Relaxed structures from a DFT study of Ir on Si's site in SiC (P63mc)

They can include metastable forms and reference structures, such as a clean host or a free molecule. Learned potentials proposed many of the starting structures, and made any amorphous part.

A periodic cell (C200IrSi199, charge -1, net moment 2 μB), relaxed in r2SCAN:
400
Lattice="15.3894 0 0 -7.6947 13.3276 0 0 0 20.1543" pbc="T T T"
Si -0.001 0 -0.001
Si 3.077 0 -0.001
Si 6.156 0 0
Si 9.234 0 0.001
Si 12.311 0 0.001
Si 1.538 2.666 -0.001
Si 4.616 2.666 -0.001
Si 10.772 2.665 -0.001
Si -3.079 5.331 -0.001
Si 3.077 5.332 0
Si 9.233 5.331 0
Si -4.618 7.997 -0.001
Si -1.538 7.998 -0.002
Si 1.539 7.998 0
Si 4.616 7.997 0.001
Si 7.694 7.997 0
Si 0 10.663 0
Si 3.078 10.663 0.001
Si 6.155 10.663 0.001
C -0.001 0 1.887
C 3.077 0 1.886
C 6.156 0 1.887
C 9.234 0 1.889
C 12.311 0.001 1.889
C 1.538 2.666 1.886
C 4.616 2.666 1.886
C 7.693 2.662 1.882
C 10.772 2.665 1.885
C 13.85 2.663 1.882
C -3.077 5.331 1.884
C 0.003 5.333 1.882
C 3.077 5.332 1.887
C 6.151 5.333 1.882
C 9.231 5.33 1.884
C -4.617 7.999 1.884
C -1.536 7.999 1.883
C 1.54 7.998 1.888
C 4.617 7.997 1.889
C 7.693 7.997 1.885
C -3.075 10.665 1.882
C 0.001 10.663 1.888
C 3.078 10.663 1.889
C 6.156 10.663 1.889
C 9.231 10.664 1.882
Si -0.001 1.777 2.518
Si 3.077 1.777 2.519
Si 6.155 1.777 2.519
Si 9.233 1.779 2.52
Si 12.311 1.779 2.52
Si -1.534 4.44 2.511
Si 1.538 4.443 2.519
Si 4.616 4.443 2.519
Si 7.688 4.439 2.513
Si 10.77 4.442 2.52
Si -3.075 7.111 2.514
Si 0 7.108 2.519
Si 3.078 7.108 2.521
Si 6.157 7.108 2.52
Si 9.232 7.107 2.52
Si -4.617 9.78 2.511
Si -1.539 9.774 2.519
Si 1.539 9.774 2.521
Si 4.617 9.774 2.521
Si 7.696 9.773 2.52
Si -6.156 12.439 2.518
Si -3.078 12.439 2.519
Si 0 12.44 2.521
Si 3.078 12.44 2.521
Si 6.156 12.44 2.521
C 0.001 1.776 4.412
C 3.077 1.777 4.413
C 6.152 1.775 4.411
C 9.233 1.779 4.415
C 12.311 1.779 4.415
C -1.526 4.437 4.391
C 1.54 4.443 4.412
C 4.612 4.442 4.411
C 7.679 4.434 4.39
C 10.771 4.441 4.407
C -3.069 7.114 4.398
C 0.002 7.109 4.413
C 3.079 7.109 4.415
C 6.156 7.107 4.415
C 9.231 7.108 4.407
C -4.616 9.788 4.391
C -1.538 9.776 4.413
C 1.54 9.775 4.416
C 4.618 9.774 4.416
C 7.696 9.773 4.415
C -6.157 12.441 4.412
C -3.078 12.441 4.412
C 0 12.441 4.415
C 3.078 12.441 4.416
C 6.156 12.44 4.415
Si 0.001 0.001 5.037
Si 3.078 0 5.037
Si 6.154 0.001 5.038
Si 9.233 0.004 5.04
Si 12.312 0.003 5.039
Si -1.538 2.671 5.033
Si 1.538 2.666 5.037
Si 4.615 2.665 5.037
Si 7.69 2.668 5.036
Si 10.771 2.674 5.041
Si -3.074 5.336 5.019
Si -0.001 5.331 5.038
Si 3.077 5.33 5.038
Si 6.155 5.327 5.036
Si 9.227 5.328 5.038
Si -4.611 7.998 5.019
Si -1.539 7.997 5.039
Si 1.539 7.996 5.04
Si 4.619 7.995 5.04
Si 7.701 7.992 5.041
Si -6.151 10.662 5.033
Si -3.079 10.663 5.038
Si -0.001 10.664 5.04
Si 3.079 10.663 5.039
Si 6.158 10.662 5.039
C 0.001 0.001 6.926
C 3.077 0.001 6.926
C 6.155 0 6.927
C 9.235 0.001 6.929
C 12.312 0.001 6.928
C 7.677 2.642 6.925
C -1.529 2.659 6.923
C 1.539 2.665 6.926
C 4.612 2.663 6.926
C 10.768 2.669 6.931
C 9.09 5.248 6.877
C -2.955 5.295 6.863
C 0.023 5.333 6.927
C 3.077 5.332 6.927
C 6.126 5.328 6.925
C -1.525 8.005 6.925
C 1.545 8 6.929
C 4.618 7.998 6.929
C 7.695 7.992 6.931
C -4.587 8.122 6.863
C -6.157 10.676 6.923
C -3.065 10.682 6.928
C 0.005 10.667 6.929
C 3.08 10.664 6.928
C 6.156 10.663 6.928
Ir 10.772 6.22 7.541
Si 1.54 0.89 7.556
Si 4.616 0.888 7.556
Si 7.69 0.883 7.557
Si 10.773 0.895 7.558
Si 13.852 0.888 7.557
Si 9.21 3.544 7.563
Si 0.003 3.56 7.556
Si 3.076 3.554 7.556
Si 6.151 3.552 7.556
Si 12.318 3.552 7.557
Si -1.526 6.23 7.561
Si 1.545 6.221 7.558
Si 4.609 6.219 7.557
Si 7.674 6.205 7.563
Si -3.063 8.893 7.561
Si 0.005 8.889 7.557
Si 3.081 8.887 7.558
Si 6.161 8.883 7.558
Si 9.235 8.893 7.557
Si -4.611 11.551 7.556
Si -1.535 11.557 7.558
Si 1.542 11.553 7.558
Si 4.619 11.552 7.558
Si 7.695 11.553 7.557
C 1.539 0.889 9.453
C 4.616 0.888 9.454
C 7.693 0.887 9.456
C 10.773 0.892 9.455
C 13.851 0.89 9.454
C 0 3.556 9.454
C 3.077 3.554 9.454
C 6.153 3.553 9.455
C 9.226 3.552 9.461
C 12.312 3.56 9.455
C -1.536 6.22 9.458
C 1.54 6.221 9.456
C 4.614 6.22 9.456
C 7.689 6.215 9.461
C -3.076 8.888 9.458
C 0.001 8.887 9.455
C 3.079 8.887 9.455
C 6.158 8.885 9.455
C 9.238 8.883 9.455
C -4.616 11.551 9.454
C -1.538 11.552 9.456
C 1.541 11.552 9.455
C 4.618 11.552 9.454
C 7.696 11.551 9.454
C 10.764 6.215 9.623
Si 0 0.001 10.075
Si 3.078 -0.001 10.075
Si 6.156 0 10.076
Si 9.234 0.003 10.076
Si 12.311 0.003 10.075
Si -1.542 2.671 10.074
Si 1.537 2.667 10.075
Si 4.616 2.666 10.075
Si 7.693 2.666 10.079
Si 10.77 2.674 10.075
Si -3.082 5.34 10.097
Si -0.003 5.334 10.077
Si 3.077 5.332 10.076
Si 6.155 5.33 10.079
Si 9.23 5.33 10.103
Si -4.611 7.99 10.097
Si -1.543 7.995 10.076
Si 1.539 7.998 10.076
Si 4.619 7.997 10.076
Si 7.701 7.991 10.075
Si -6.153 10.658 10.074
Si -3.077 10.659 10.077
Si 0 10.662 10.076
Si 3.079 10.663 10.076
Si 6.158 10.661 10.075
C 0 0 11.966
C 3.077 0 11.967
C 6.154 0 11.968
C 9.233 0.001 11.967
C 12.311 0.001 11.967
C -1.538 2.666 11.968
C 1.538 2.666 11.967
C 4.615 2.665 11.967
C 7.69 2.664 11.972
C 10.772 2.667 11.969
C -3.066 5.324 11.993
C 0.001 5.33 11.97
C 3.077 5.331 11.968
C 6.151 5.329 11.972
C 9.216 5.322 11.999
C -4.618 8.011 11.993
C -1.539 7.997 11.97
C 1.539 7.997 11.967
C 4.617 7.997 11.967
C 7.695 7.996 11.969
C -6.156 10.664 11.968
C -3.078 10.665 11.97
C 0 10.663 11.967
C 3.078 10.663 11.967
C 6.156 10.662 11.967
Si -0.001 1.777 12.595
Si 3.077 1.777 12.595
Si 6.154 1.776 12.597
Si 9.232 1.779 12.597
Si 12.311 1.78 12.596
Si -1.536 4.441 12.607
Si 1.538 4.443 12.597
Si 4.615 4.442 12.597
Si 7.687 4.439 12.611
Si 10.771 4.445 12.603
Si -3.08 7.108 12.602
Si -0.001 7.108 12.597
Si 3.078 7.108 12.596
Si 6.157 7.107 12.597
Si 9.234 7.106 12.603
Si -4.617 9.778 12.607
Si -1.54 9.773 12.597
Si 1.539 9.774 12.595
Si 4.617 9.774 12.595
Si 7.696 9.773 12.596
Si -6.157 12.439 12.595
Si -3.078 12.439 12.597
Si -0.001 12.44 12.596
Si 3.078 12.44 12.595
Si 6.155 12.44 12.595
C 0 1.777 14.493
C 3.077 1.777 14.492
C 6.153 1.776 14.494
C 9.232 1.778 14.494
C 12.311 1.778 14.494
C -1.535 4.44 14.502
C 1.539 4.442 14.494
C 4.614 4.442 14.494
C 7.688 4.439 14.505
C 10.772 4.442 14.5
C -3.077 7.109 14.5
C 0 7.108 14.494
C 3.078 7.108 14.493
C 6.155 7.108 14.494
C 9.232 7.109 14.5
C -4.617 9.78 14.502
C -1.54 9.775 14.494
C 1.539 9.774 14.492
C 4.616 9.774 14.492
C 7.695 9.774 14.494
C -6.157 12.44 14.493
C -3.079 12.44 14.494
C -0.001 12.44 14.493
C 3.077 12.44 14.492
C 6.155 12.44 14.492
Si 0 0 15.114
Si 3.077 0 15.115
Si 6.155 0 15.115
Si 9.233 0.001 15.115
Si 12.311 0.001 15.114
Si -1.538 2.665 15.118
Si 1.538 2.666 15.115
Si 4.615 2.665 15.115
Si 7.692 2.664 15.119
Si 10.772 2.666 15.117
Si -3.077 5.331 15.117
Si 0.001 5.331 15.118
Si 3.077 5.331 15.115
Si 6.153 5.33 15.119
Si 9.231 5.33 15.118
Si -4.617 7.998 15.117
Si -1.539 7.997 15.117
Si 1.539 7.997 15.115
Si 4.617 7.997 15.115
Si 7.694 7.997 15.117
Si -6.157 10.664 15.118
Si -3.078 10.664 15.118
Si -0.001 10.663 15.115
Si 3.078 10.663 15.114
Si 6.156 10.662 15.114
C -0.001 0 17.004
C 3.077 0 17.004
C 6.155 0 17.004
C 9.233 0 17.004
C 12.311 0 17.004
C -1.539 2.664 17.006
C 1.538 2.666 17.004
C 4.616 2.666 17.005
C 7.694 2.664 17.007
C 10.772 2.665 17.006
C -3.078 5.331 17.007
C 0.001 5.332 17.007
C 3.077 5.332 17.004
C 6.153 5.332 17.007
C 9.232 5.331 17.007
C -4.617 7.998 17.007
C -1.538 7.998 17.006
C 1.539 7.998 17.004
C 4.616 7.998 17.004
C 7.693 7.997 17.006
C -6.158 10.663 17.006
C -3.077 10.663 17.007
C 0 10.663 17.004
C 3.078 10.663 17.004
C 6.155 10.663 17.004
Si 1.538 0.889 17.635
Si 4.616 0.888 17.635
Si 7.694 0.887 17.636
Si 10.772 0.888 17.635
Si 13.85 0.888 17.635
Si 0 3.554 17.635
Si 3.077 3.555 17.635
Si 6.155 3.554 17.636
Si 9.233 3.554 17.636
Si 12.311 3.554 17.636
Si -1.539 6.22 17.636
Si 1.539 6.221 17.635
Si 4.615 6.221 17.636
Si 7.694 6.22 17.636
Si 10.772 6.22 17.636
Si -3.078 8.886 17.636
Si 0 8.886 17.635
Si 3.078 8.886 17.635
Si 6.155 8.886 17.635
Si 9.233 8.885 17.636
Si -4.617 11.551 17.635
Si -1.538 11.551 17.635
Si 1.539 11.551 17.635
Si 4.616 11.551 17.635
Si 7.693 11.551 17.635
C 1.538 0.889 19.53
C 4.617 0.888 19.53
C 7.695 0.887 19.529
C 10.772 0.888 19.53
C 13.85 0.887 19.529
C 0 3.554 19.529
C 3.077 3.555 19.53
C 6.155 3.554 19.53
C 9.233 3.553 19.529
C 12.311 3.554 19.529
C -1.539 6.22 19.529
C 1.54 6.221 19.529
C 4.615 6.221 19.529
C 7.693 6.22 19.529
C 10.772 6.22 19.529
C -3.078 8.886 19.529
C 0.001 8.887 19.529
C 3.078 8.886 19.531
C 6.154 8.886 19.53
C 9.232 8.886 19.529
C -4.617 11.551 19.529
C -1.538 11.551 19.529
C 1.539 11.551 19.531
C 4.616 11.551 19.531
C 7.693 11.552 19.529
Si -1.54 2.664 20.152
Si 7.694 2.664 20.152
Si 0.001 5.333 20.151
Si 6.154 5.333 20.152
Si -6.158 10.663 20.152
Si -3.077 10.663 20.152
